Relaxed structures from a DFT study of MgCp2 adsorbed on a free monolayer of WSe2

They can include metastable forms and reference structures, such as a clean host or a free molecule. Learned potentials proposed many of the starting structures, and made any amorphous part.

A slab (C10H10MgSe32W16), relaxed in r2SCAN+rVV10 with the first atom held:
69
Lattice="13.1999 0 0 -6.5999 11.4314 0 0 0 24" pbc="T T F"
Se 1.65 0.953 5
Se 4.951 0.953 5.009
Se 8.249 0.954 5.011
Se 11.548 0.953 5.008
Se 0.001 3.815 5.008
Se 3.3 3.814 5.008
Se 6.6 3.813 5.011
Se 9.9 3.813 5.011
Se -1.649 6.672 5.012
Se 1.65 6.672 5.013
Se 4.949 6.671 5.012
Se 8.25 6.671 5.012
Se -3.298 9.528 5.009
Se 0.001 9.528 5.013
Se 3.3 9.528 5.014
Se 6.598 9.528 5.009
W 0.002 1.906 6.668
W 3.297 1.906 6.669
W 6.599 1.907 6.675
W 9.9 1.907 6.674
W -1.649 4.765 6.674
W 1.65 4.765 6.674
W 4.949 4.765 6.675
W 8.25 4.766 6.676
W -3.3 7.624 6.676
W 0 7.623 6.678
W 3.3 7.623 6.678
W 6.6 7.624 6.675
W -4.95 10.482 6.67
W -1.65 10.482 6.676
W 1.65 10.481 6.678
W 4.951 10.482 6.675
Se 1.649 0.955 8.33
Se 4.945 0.957 8.339
Se 8.25 0.956 8.34
Se 11.553 0.959 8.337
Se 0.001 3.809 8.337
Se 3.299 3.808 8.338
Se 6.599 3.812 8.34
Se 9.901 3.812 8.339
Se -1.651 6.67 8.341
Se 1.65 6.668 8.341
Se 4.951 6.67 8.341
Se 8.25 6.672 8.34
Se -3.303 9.532 8.339
Se -0.001 9.53 8.342
Se 3.302 9.53 8.342
Se 6.604 9.531 8.339
C 0.397 0.324 11.449
H -0.218 2.469 11.429
H 6.053 11.233 11.38
C 0.571 1.731 11.476
H -4.714 10.093 11.497
C -4.92 11.154 11.513
H 3.719 0.627 11.621
C 2.647 0.758 11.578
C 1.961 2 11.555
H 2.417 2.979 11.578
Mg 1.342 0.886 13.504
C 0.118 0.403 15.412
C 0.437 1.784 15.441
H -0.272 2.599 15.418
H 5.725 11.412 15.364
C 2.4 0.602 15.546
C 1.847 1.907 15.524
H -5.174 10.027 15.488
C -5.268 11.103 15.477
H 3.45 0.359 15.619
H 2.4 2.833 15.575

A slab (C10H10MgSe32W16), relaxed in r2SCAN+rVV10 with the first atom held:
69
Lattice="13.1999 0 0 -6.5999 11.4314 0 0 0 24" pbc="T T F"
Se 1.65 0.953 5
Se 4.951 0.953 5
Se 8.251 0.952 5.002
Se 11.552 0.954 5
Se 0.001 3.811 5
Se 3.301 3.812 5
Se 6.6 3.811 5.001
Se 9.9 3.812 5.001
Se -1.649 6.669 5.002
Se 1.65 6.67 5.001
Se 4.95 6.669 5.002
Se 8.249 6.668 5.001
Se -3.299 9.527 5.002
Se 0 9.527 5.003
Se 3.3 9.528 5.002
Se 6.6 9.527 5.001
W 0.001 1.906 6.666
W 3.3 1.907 6.664
W 6.6 1.906 6.665
W 9.902 1.907 6.665
W -1.649 4.763 6.665
W 1.651 4.763 6.664
W 4.95 4.764 6.666
W 8.25 4.763 6.666
W -3.301 7.621 6.665
W 0.001 7.622 6.668
W 3.301 7.621 6.665
W 6.6 7.622 6.666
W -4.951 10.48 6.665
W -1.649 10.48 6.668
W 1.649 10.479 6.667
W 4.952 10.481 6.665
Se 1.652 0.954 8.331
Se 4.948 0.957 8.328
Se 8.252 0.955 8.328
Se 11.552 0.954 8.33
Se 0.002 3.812 8.331
Se 3.3 3.811 8.331
Se 6.6 3.811 8.332
Se 9.901 3.811 8.33
Se -1.652 6.668 8.329
Se 1.653 6.666 8.329
Se 4.95 6.669 8.332
Se 8.25 6.669 8.331
Se -3.302 9.526 8.329
Se 0 9.527 8.337
Se 3.303 9.528 8.328
Se 6.6 9.527 8.33
H -0.11 7.146 10.894
H -2.134 10.645 10.887
H 6.79 0.576 10.955
H 2.229 8.482 10.961
C 6.233 0.221 11.811
C 0.411 7.474 11.781
C 1.642 8.179 11.817
C -1.591 10.936 11.775
Mg 0.01 9.555 12.734
C -0.01 7.261 13.118
C -1.989 10.682 13.112
C 6.591 0.409 13.17
C 1.981 8.401 13.176
H -0.907 6.743 13.426
H -2.886 10.164 13.419
H 7.466 0.93 13.529
H 2.869 8.901 13.535
C 0.96 7.833 13.98
C -1.012 11.241 13.974
H 0.933 7.827 15.06
H -1.034 11.225 15.053

A slab (C10H10MgSe32W16), relaxed in r2SCAN+rVV10 with the first atom held:
69
Lattice="13.1999 0 0 -6.5999 11.4314 0 0 0 24" pbc="T T F"
Se 1.65 0.953 5
Se 4.949 0.95 5.002
Se 11.548 0.95 5
Se 8.248 0.95 4.999
Se -0.003 3.808 5.001
Se 3.299 3.809 5.004
Se 6.597 3.808 5.005
Se 9.896 3.809 5.003
Se -1.652 6.665 5.001
Se 1.648 6.666 5.001
Se 4.948 6.663 5.003
Se 8.247 6.664 5.004
Se -3.303 9.523 5.001
Se -0.003 9.522 4.999
Se 3.299 9.522 4.999
Se 6.598 9.523 5.001
W -0.003 1.903 6.665
W 3.298 1.902 6.665
W 6.599 1.901 6.667
W 9.898 1.902 6.665
W -1.652 4.761 6.666
W 1.646 4.761 6.665
W 4.949 4.76 6.671
W 8.246 4.759 6.669
W -3.301 7.618 6.666
W -0.002 7.618 6.665
W 3.298 7.618 6.665
W 6.597 7.618 6.667
W -4.952 10.477 6.665
W -1.652 10.474 6.664
W 1.648 10.474 6.662
W 4.947 10.476 6.665
Se 1.647 0.95 8.329
Se 4.946 0.948 8.329
Se 8.25 0.944 8.326
Se 11.547 0.949 8.33
Se -0.003 3.808 8.331
Se 3.292 3.805 8.329
Se 6.599 3.803 8.338
Se 9.899 3.807 8.331
Se -1.651 6.666 8.331
Se 1.648 6.666 8.331
Se 4.947 6.669 8.333
Se 8.249 6.667 8.331
Se -3.302 9.524 8.329
Se -0.001 9.524 8.33
Se 3.297 9.524 8.33
Se 6.597 9.524 8.33
H 4.605 4.649 10.743
H 6.529 1.114 10.936
H 8.817 2.54 10.963
H 6.853 6.086 11.103
C 5.042 4.919 11.693
C 7.05 1.47 11.813
C 8.254 2.22 11.828
C 6.228 5.674 11.883
Mg 6.585 3.546 12.751
C 4.521 4.591 12.97
C 6.652 1.254 13.157
C 8.6 2.467 13.181
H 3.619 4.028 13.162
C 6.438 5.812 13.278
H 5.779 0.705 13.479
H 9.472 3.004 13.524
H 7.25 6.348 13.748
C 5.384 5.143 13.95
C 7.61 1.869 14.002
H 5.253 5.078 15.02
H 7.595 1.871 15.082
